Relaxed structures from a DFT study of SiCl4 adsorbed on bare TiN(111), ending in Ti

They can include metastable forms and reference structures, such as a clean host or a free molecule. Learned potentials proposed many of the starting structures, and made any amorphous part.

A slab (Cl4N36O12SiTi48, net moment 4.8 μB), relaxed in r2SCAN+rVV10 with the first 48 atoms held:
101
Lattice="10.3475 0 0 -5.1737 8.9612 0 0 0 29" pbc="T T F"
O 1.725 0 5
O 6.898 0 5
O -0.862 1.494 5
O 4.311 1.494 5
O 1.725 2.987 5
O 6.898 2.987 5
O -0.862 4.481 5
O 4.311 4.481 5
O -3.449 5.974 5
O 1.725 5.974 5
O -0.862 7.468 5
O 4.311 7.468 5
Ti 3.449 0 5.95
Ti 8.623 0 5.95
Ti 0.862 1.494 5.95
Ti 6.036 1.494 5.95
Ti -1.725 2.987 5.95
Ti 3.449 2.987 5.95
Ti 0.862 4.481 5.95
Ti 6.036 4.481 5.95
Ti -1.725 5.974 5.95
Ti 3.449 5.974 5.95
Ti -4.311 7.468 5.95
Ti 0.862 7.468 5.95
N 0 0 7.17
N 5.174 0 7.17
N 2.587 1.494 7.17
N 7.761 1.494 7.17
N 0 2.987 7.17
N 5.174 2.987 7.17
N -2.587 4.481 7.17
N 2.587 4.481 7.17
N 0 5.974 7.17
N 5.174 5.974 7.17
N -2.587 7.468 7.17
N 2.587 7.468 7.17
Ti 1.725 0 8.389
Ti 6.898 0 8.389
Ti -0.862 1.494 8.389
Ti 4.311 1.494 8.389
Ti 1.725 2.987 8.389
Ti 6.898 2.987 8.389
Ti -0.862 4.481 8.389
Ti 4.311 4.481 8.389
Ti -3.449 5.974 8.389
Ti 1.725 5.974 8.389
Ti -0.862 7.468 8.389
Ti 4.311 7.468 8.389
N 3.45 0.005 9.625
N 0.866 1.497 9.625
N 6.042 1.495 9.625
N -1.724 2.99 9.627
N 3.453 2.994 9.632
N 0.861 4.487 9.625
N 6.038 4.479 9.634
N -1.73 5.976 9.629
N 3.447 5.975 9.634
N -4.31 7.471 9.632
N 0.864 7.47 9.627
N 3.453 8.958 9.629
Ti 0.011 0 10.862
Ti 5.178 0.001 10.857
Ti 2.594 1.506 10.868
Ti 7.767 1.49 10.864
Ti 0 2.991 10.857
Ti 5.175 2.981 10.869
Ti 2.581 4.478 10.869
Ti 7.759 4.472 10.871
Ti -0.007 5.977 10.864
Ti 5.172 5.972 10.851
Ti -2.593 7.478 10.862
Ti 2.58 7.463 10.871
N 4.342 1.476 12.092
N 9.477 1.499 12.06
N 1.694 3.004 12.092
N 6.897 2.989 12.094
N -0.864 4.481 12.084
N 4.317 4.49 12.073
N -3.441 5.992 12.062
N 1.727 5.974 12.094
N -0.853 7.463 12.06
N 4.323 7.484 12.062
N -3.45 8.96 12.109
N 1.725 8.96 12.084
Ti 8.635 0.021 13.217
Ti 0.848 1.513 13.17
Ti 6.084 1.498 13.205
Ti 3.425 2.944 13.191
Ti -1.711 2.981 13.2
Ti 0.841 4.525 13.206
Ti -1.713 5.994 13.217
Ti 0.85 7.476 13.2
Ti -1.7 8.959 13.17
Ti 6.037 4.523 13.25
Ti 3.485 5.996 13.251
Ti 6.025 7.45 13.272
Cl 2.475 1.302 14.977
Si 4.179 4.251 15.061
Cl -3.25 5.982 15.055
Cl 4.219 7.644 15.055
Cl 4.268 4.406 17.105

A slab (Cl4N36O12SiTi48, net moment 2 μB), relaxed in r2SCAN+rVV10 with the first 48 atoms held:
101
Lattice="10.3475 0 0 -5.1737 8.9612 0 0 0 29" pbc="T T F"
O 1.725 0 5
O 6.898 0 5
O -0.862 1.494 5
O 4.311 1.494 5
O 1.725 2.987 5
O 6.898 2.987 5
O -0.862 4.481 5
O 4.311 4.481 5
O -3.449 5.974 5
O 1.725 5.974 5
O -0.862 7.468 5
O 4.311 7.468 5
Ti 3.449 0 5.95
Ti 8.623 0 5.95
Ti 0.862 1.494 5.95
Ti 6.036 1.494 5.95
Ti -1.725 2.987 5.95
Ti 3.449 2.987 5.95
Ti 0.862 4.481 5.95
Ti 6.036 4.481 5.95
Ti -1.725 5.974 5.95
Ti 3.449 5.974 5.95
Ti -4.311 7.468 5.95
Ti 0.862 7.468 5.95
N 0 0 7.17
N 5.174 0 7.17
N 2.587 1.494 7.17
N 7.761 1.494 7.17
N 0 2.987 7.17
N 5.174 2.987 7.17
N -2.587 4.481 7.17
N 2.587 4.481 7.17
N 0 5.974 7.17
N 5.174 5.974 7.17
N -2.587 7.468 7.17
N 2.587 7.468 7.17
Ti 1.725 0 8.389
Ti 6.898 0 8.389
Ti -0.862 1.494 8.389
Ti 4.311 1.494 8.389
Ti 1.725 2.987 8.389
Ti 6.898 2.987 8.389
Ti -0.862 4.481 8.389
Ti 4.311 4.481 8.389
Ti -3.449 5.974 8.389
Ti 1.725 5.974 8.389
Ti -0.862 7.468 8.389
Ti 4.311 7.468 8.389
N 3.442 0.002 9.637
N 0.86 1.491 9.628
N 6.032 1.495 9.623
N -1.721 2.993 9.624
N 3.443 2.986 9.628
N 0.864 4.488 9.624
N 6.039 4.481 9.626
N -1.725 5.986 9.63
N 3.459 5.975 9.629
N -4.305 7.464 9.636
N 0.865 7.478 9.624
N 3.459 8.959 9.624
Ti 7.76 1.49 10.829
Ti 5.149 0.007 10.87
Ti 2.575 1.492 10.864
Ti 0.003 2.992 10.856
Ti 5.168 2.989 10.852
Ti -2.577 4.489 10.861
Ti 2.59 4.485 10.865
Ti 0 5.985 10.853
Ti 5.184 5.97 10.87
Ti -2.589 7.474 10.89
Ti 2.594 7.463 10.852
Ti -5.161 8.941 10.876
N 1.734 0.015 12.132
N 6.902 0.007 12.062
N 4.296 1.514 12.084
N 9.466 1.497 12.06
N 1.716 2.99 12.099
N 6.915 2.971 12.056
N -0.834 4.485 12.059
N 4.325 4.498 12.098
N -3.447 5.976 12.127
N 1.708 5.985 12.07
N 4.308 7.446 12.091
N -0.849 7.465 12.112
Ti 3.455 0.03 13.237
Ti 8.623 0.026 13.195
Ti 0.813 1.504 13.219
Ti 6.058 1.496 13.187
Ti -1.721 2.995 13.194
Ti 3.446 2.989 13.179
Ti 6.058 4.43 13.211
Ti 0.855 4.521 13.189
Ti -1.686 5.957 13.194
Ti 3.435 5.983 13.194
Ti 0.909 7.5 13.209
Ti 6.02 7.456 13.246
Cl 2.539 1.683 15.005
Cl 5.059 5.859 14.998
Cl -2.439 7.4 14.996
Si 7.75 1.504 15.051
Cl 7.765 1.5 17.11

A slab (Cl4N36O12SiTi48), relaxed in rev-vdW-DF2 with the first 48 atoms held:
101
Lattice="10.362 0 0 -5.181 8.9737 0 0 0 29.0406" pbc="T T F"
O 1.727 0 5.007
O 6.908 0 5.007
O -0.863 1.496 5.007
O 4.317 1.496 5.007
O 1.727 2.991 5.007
O 6.908 2.991 5.007
O -0.863 4.487 5.007
O 4.317 4.487 5.007
O -3.454 5.982 5.007
O 1.727 5.982 5.007
O -0.863 7.479 5.007
O 4.317 7.479 5.007
Ti 3.454 0 5.958
Ti 8.635 0 5.958
Ti 0.863 1.496 5.958
Ti 6.045 1.496 5.958
Ti -1.727 2.991 5.958
Ti 3.454 2.991 5.958
Ti 0.863 4.487 5.958
Ti 6.045 4.487 5.958
Ti -1.727 5.982 5.958
Ti 3.454 5.982 5.958
Ti -4.317 7.479 5.958
Ti 0.863 7.479 5.958
N 0 0 7.18
N 5.181 0 7.18
N 2.591 1.496 7.18
N 7.772 1.496 7.18
N 0 2.991 7.18
N 5.181 2.991 7.18
N -2.591 4.487 7.18
N 2.591 4.487 7.18
N 0 5.982 7.18
N 5.181 5.982 7.18
N -2.591 7.479 7.18
N 2.591 7.479 7.18
Ti 1.727 0 8.401
Ti 6.908 0 8.401
Ti -0.863 1.496 8.401
Ti 4.317 1.496 8.401
Ti 1.727 2.991 8.401
Ti 6.908 2.991 8.401
Ti -0.863 4.487 8.401
Ti 4.317 4.487 8.401
Ti -3.454 5.982 8.401
Ti 1.727 5.982 8.401
Ti -0.863 7.479 8.401
Ti 4.317 7.479 8.401
N 3.454 -0.001 9.646
N 8.631 0.003 9.644
N 0.869 1.492 9.641
N 6.048 1.502 9.644
N -1.723 2.989 9.644
N 3.458 2.998 9.645
N 0.867 4.485 9.644
N 6.049 4.495 9.641
N -1.726 5.987 9.646
N 3.45 5.985 9.644
N -4.314 7.481 9.646
N 0.857 7.481 9.641
Ti -0.004 0.007 10.87
Ti 5.188 0.002 10.87
Ti 2.588 1.503 10.87
Ti 7.773 1.497 10.893
Ti 0.013 2.972 10.875
Ti 5.193 3.013 10.878
Ti 2.591 4.489 10.893
Ti 7.77 4.479 10.868
Ti 0.009 5.982 10.87
Ti 5.175 5.977 10.868
Ti -2.591 7.478 10.898
Ti 2.567 7.48 10.875
N 1.727 0.006 12.109
N -0.844 1.499 12.124
N 4.329 1.516 12.076
N 1.72 2.978 12.127
N 6.901 3.01 12.124
N -0.851 4.471 12.075
N 4.337 4.49 12.124
N -3.454 5.982 12.11
N 1.72 6.001 12.124
N -0.858 7.481 12.109
N 4.298 7.481 12.075
N 1.719 8.961 12.127
Ti 8.643 0.003 13.218
Ti 0.879 1.476 13.21
Ti 6.044 1.501 13.217
Ti -1.723 3 13.217
Ti 3.459 2.993 13.217
Ti 0.863 4.495 13.218
Ti 6.062 4.517 13.209
Ti 3.459 5.991 13.217
Ti 0.839 7.482 13.21
Ti 3.457 0.005 13.267
Ti -1.721 5.988 13.263
Ti -4.316 7.486 13.263
Cl 4.37 1.586 15.035
Cl -0.806 4.391 15.036
Cl 4.205 7.48 15.036
Si -2.59 7.478 15.104
Cl -2.593 7.475 17.181

A slab (Cl4N36O12SiTi48), relaxed in vdW-DF2 with the first 48 atoms held:
101
Lattice="10.6041 0 0 -5.3021 9.1834 0 0 0 29.7192" pbc="T T F"
O 1.768 0 5.124
O 7.069 0 5.124
O -0.883 1.531 5.124
O 4.418 1.531 5.124
O 1.768 3.061 5.124
O 7.069 3.061 5.124
O -0.883 4.592 5.124
O 4.418 4.592 5.124
O -3.535 6.122 5.124
O 1.768 6.122 5.124
O -0.883 7.653 5.124
O 4.418 7.653 5.124
Ti 3.534 0 6.098
Ti 8.837 0 6.098
Ti 0.883 1.531 6.098
Ti 6.186 1.531 6.098
Ti -1.768 3.061 6.098
Ti 3.534 3.061 6.098
Ti 0.883 4.592 6.098
Ti 6.186 4.592 6.098
Ti -1.768 6.122 6.098
Ti 3.534 6.122 6.098
Ti -4.418 7.653 6.098
Ti 0.883 7.653 6.098
N 0 0 7.348
N 5.302 0 7.348
N 2.651 1.531 7.348
N 7.953 1.531 7.348
N 0 3.061 7.348
N 5.302 3.061 7.348
N -2.651 4.592 7.348
N 2.651 4.592 7.348
N 0 6.122 7.348
N 5.302 6.122 7.348
N -2.651 7.653 7.348
N 2.651 7.653 7.348
Ti 1.768 0 8.597
Ti 7.069 0 8.597
Ti -0.883 1.531 8.597
Ti 4.418 1.531 8.597
Ti 1.768 3.061 8.597
Ti 7.069 3.061 8.597
Ti -0.883 4.592 8.597
Ti 4.418 4.592 8.597
Ti -3.535 6.122 8.597
Ti 1.768 6.122 8.597
Ti -0.883 7.653 8.597
Ti 4.418 7.653 8.597
N 8.836 0.001 9.865
N 0.893 1.525 9.864
N 6.19 1.538 9.865
N -1.76 3.059 9.866
N 3.538 3.069 9.865
N 0.885 4.591 9.865
N 6.187 4.594 9.868
N -1.767 6.122 9.868
N 3.529 6.128 9.866
N -4.419 7.653 9.868
N 0.874 7.658 9.864
N -1.769 9.181 9.862
Ti 5.3 0.02 11.12
Ti 10.599 0.003 11.125
Ti 2.669 1.538 11.12
Ti 7.954 1.536 11.141
Ti 0.018 3.042 11.126
Ti 5.306 3.067 11.131
Ti 2.655 4.595 11.141
Ti 7.957 4.58 11.119
Ti 0.005 6.12 11.125
Ti 5.29 6.119 11.119
Ti -2.661 7.636 11.146
Ti 2.626 7.659 11.126
N -0.857 1.532 12.395
N 4.434 1.558 12.416
N 1.746 3.058 12.395
N 7.073 3.069 12.418
N -0.871 4.575 12.357
N 4.424 4.599 12.418
N -3.53 6.131 12.386
N 1.755 6.146 12.395
N -0.89 7.648 12.378
N 4.397 7.656 12.357
N -3.536 9.175 12.379
N 1.775 9.164 12.395
Ti 8.853 0.02 13.536
Ti 0.935 1.502 13.512
Ti 6.212 1.516 13.515
Ti -1.724 3.055 13.531
Ti 3.509 3.076 13.515
Ti 0.892 4.617 13.536
Ti 6.201 4.617 13.49
Ti 3.508 6.156 13.531
Ti 0.833 7.683 13.513
Ti -1.775 9.169 13.524
Ti -1.772 6.124 13.599
Ti -4.416 7.649 13.599
Cl 5.325 3.101 15.356
Cl -0.824 4.468 15.412
Cl 4.281 7.643 15.413
Si -2.598 7.744 15.433
Cl -2.641 7.668 17.539

A slab (Cl4N36O12SiTi48), relaxed in rev-vdW-DF2 with the first 48 atoms held:
101
Lattice="10.362 0 0 -5.181 8.9737 0 0 0 29.0406" pbc="T T F"
O 1.727 0 5.007
O 6.908 0 5.007
O -0.863 1.496 5.007
O 4.317 1.496 5.007
O 1.727 2.991 5.007
O 6.908 2.991 5.007
O -0.863 4.487 5.007
O 4.317 4.487 5.007
O -3.454 5.982 5.007
O 1.727 5.982 5.007
O -0.863 7.479 5.007
O 4.317 7.479 5.007
Ti 3.454 0 5.958
Ti 8.635 0 5.958
Ti 0.863 1.496 5.958
Ti 6.045 1.496 5.958
Ti -1.727 2.991 5.958
Ti 3.454 2.991 5.958
Ti 0.863 4.487 5.958
Ti 6.045 4.487 5.958
Ti -1.727 5.982 5.958
Ti 3.454 5.982 5.958
Ti -4.317 7.479 5.958
Ti 0.863 7.479 5.958
N 0 0 7.18
N 5.181 0 7.18
N 2.591 1.496 7.18
N 7.772 1.496 7.18
N 0 2.991 7.18
N 5.181 2.991 7.18
N -2.591 4.487 7.18
N 2.591 4.487 7.18
N 0 5.982 7.18
N 5.181 5.982 7.18
N -2.591 7.479 7.18
N 2.591 7.479 7.18
Ti 1.727 0 8.401
Ti 6.908 0 8.401
Ti -0.863 1.496 8.401
Ti 4.317 1.496 8.401
Ti 1.727 2.991 8.401
Ti 6.908 2.991 8.401
Ti -0.863 4.487 8.401
Ti 4.317 4.487 8.401
Ti -3.454 5.982 8.401
Ti 1.727 5.982 8.401
Ti -0.863 7.479 8.401
Ti 4.317 7.479 8.401
N 3.448 0.004 9.643
N 8.637 0.003 9.643
N 0.865 1.504 9.643
N 6.048 1.488 9.639
N -1.724 2.996 9.644
N 3.458 2.991 9.644
N 0.866 4.499 9.64
N 6.048 4.483 9.643
N -1.733 5.984 9.643
N 3.458 5.983 9.644
N -4.316 7.481 9.643
N 0.867 7.481 9.639
Ti 0.009 0.004 10.869
Ti 2.59 1.496 10.892
Ti 7.768 1.501 10.872
Ti 0.011 3.013 10.874
Ti 5.193 2.97 10.873
Ti -2.59 4.489 10.892
Ti 2.587 4.481 10.87
Ti -0.015 5.988 10.872
Ti 5.191 5.981 10.869
Ti -2.599 7.478 10.875
Ti 2.602 7.478 10.88
Ti -0.014 8.97 10.871
N 1.72 0.002 12.131
N 6.919 0.004 12.097
N -0.854 1.516 12.075
N 4.334 1.511 12.118
N 1.719 3.018 12.122
N 6.899 2.969 12.123
N -0.846 4.477 12.119
N 4.328 4.47 12.074
N 1.738 5.986 12.097
N 6.901 5.987 12.13
N -0.888 7.48 12.126
N 4.315 7.482 12.099
Ti 3.452 0.015 13.213
Ti 6.048 1.45 13.216
Ti 0.847 1.534 13.221
Ti 3.45 3.004 13.221
Ti 8.63 2.99 13.222
Ti 0.869 4.542 13.215
Ti 6.03 4.463 13.219
Ti -1.733 5.979 13.215
Ti 0.887 7.485 13.198
Ti 6.039 7.483 13.199
Ti 8.649 0 13.267
Ti 3.471 5.993 13.263
Cl -0.816 1.563 15.042
Cl 4.365 4.417 15.041
Cl -2.617 7.484 15.02
Si 2.499 7.476 15.095
Cl 2.61 7.461 17.168

A slab (Cl4N36O12SiTi48), relaxed in vdW-DF2 with the first 48 atoms held:
101
Lattice="10.6041 0 0 -5.3021 9.1834 0 0 0 29.7192" pbc="T T F"
O 1.768 0 5.124
O 7.069 0 5.124
O -0.883 1.531 5.124
O 4.418 1.531 5.124
O 1.768 3.061 5.124
O 7.069 3.061 5.124
O -0.883 4.592 5.124
O 4.418 4.592 5.124
O -3.535 6.122 5.124
O 1.768 6.122 5.124
O -0.883 7.653 5.124
O 4.418 7.653 5.124
Ti 3.534 0 6.098
Ti 8.837 0 6.098
Ti 0.883 1.531 6.098
Ti 6.186 1.531 6.098
Ti -1.768 3.061 6.098
Ti 3.534 3.061 6.098
Ti 0.883 4.592 6.098
Ti 6.186 4.592 6.098
Ti -1.768 6.122 6.098
Ti 3.534 6.122 6.098
Ti -4.418 7.653 6.098
Ti 0.883 7.653 6.098
N 0 0 7.348
N 5.302 0 7.348
N 2.651 1.531 7.348
N 7.953 1.531 7.348
N 0 3.061 7.348
N 5.302 3.061 7.348
N -2.651 4.592 7.348
N 2.651 4.592 7.348
N 0 6.122 7.348
N 5.302 6.122 7.348
N -2.651 7.653 7.348
N 2.651 7.653 7.348
Ti 1.768 0 8.597
Ti 7.069 0 8.597
Ti -0.883 1.531 8.597
Ti 4.418 1.531 8.597
Ti 1.768 3.061 8.597
Ti 7.069 3.061 8.597
Ti -0.883 4.592 8.597
Ti 4.418 4.592 8.597
Ti -3.535 6.122 8.597
Ti 1.768 6.122 8.597
Ti -0.883 7.653 8.597
Ti 4.418 7.653 8.597
N 3.529 0.002 9.865
N 8.839 0.002 9.867
N 0.884 1.539 9.866
N 6.189 1.523 9.863
N -1.765 3.065 9.866
N 3.538 3.061 9.866
N 0.886 4.603 9.863
N 6.187 4.587 9.866
N -1.773 6.124 9.865
N 3.539 6.123 9.868
N -4.418 7.655 9.869
N 0.889 7.655 9.861
Ti 0.008 0.009 11.121
Ti 2.649 1.528 11.14
Ti 7.954 1.535 11.123
Ti 5.31 3.038 11.128
Ti 0.007 3.085 11.128
Ti -2.652 4.595 11.141
Ti 2.651 4.587 11.122
Ti -0.016 6.133 11.118
Ti 5.311 6.115 11.12
Ti -2.66 7.652 11.131
Ti 2.669 7.652 11.145
Ti -0.016 9.174 11.117
N 1.762 0 12.42
N 7.081 0 12.377
N -0.873 1.553 12.358
N 4.436 1.551 12.394
N 7.058 3.04 12.398
N 1.757 3.086 12.396
N -0.866 4.576 12.394
N 4.429 4.572 12.357
N 1.779 6.128 12.379
N 7.064 6.128 12.418
N -0.912 7.654 12.416
N 4.411 7.655 12.384
Ti 3.546 0.036 13.514
Ti 6.192 1.473 13.511
Ti 0.876 1.574 13.531
Ti 3.518 3.07 13.536
Ti 8.82 3.064 13.536
Ti 6.18 4.563 13.529
Ti 0.89 4.656 13.51
Ti -1.759 6.096 13.517
Ti 0.909 7.659 13.521
Ti 6.161 7.657 13.492
Ti 8.849 0.001 13.601
Ti 3.55 6.132 13.598
Cl -0.801 1.643 15.412
Cl 4.502 4.475 15.411
Cl -2.683 7.658 15.355
Si 2.553 7.654 15.432
Cl 2.638 7.651 17.539
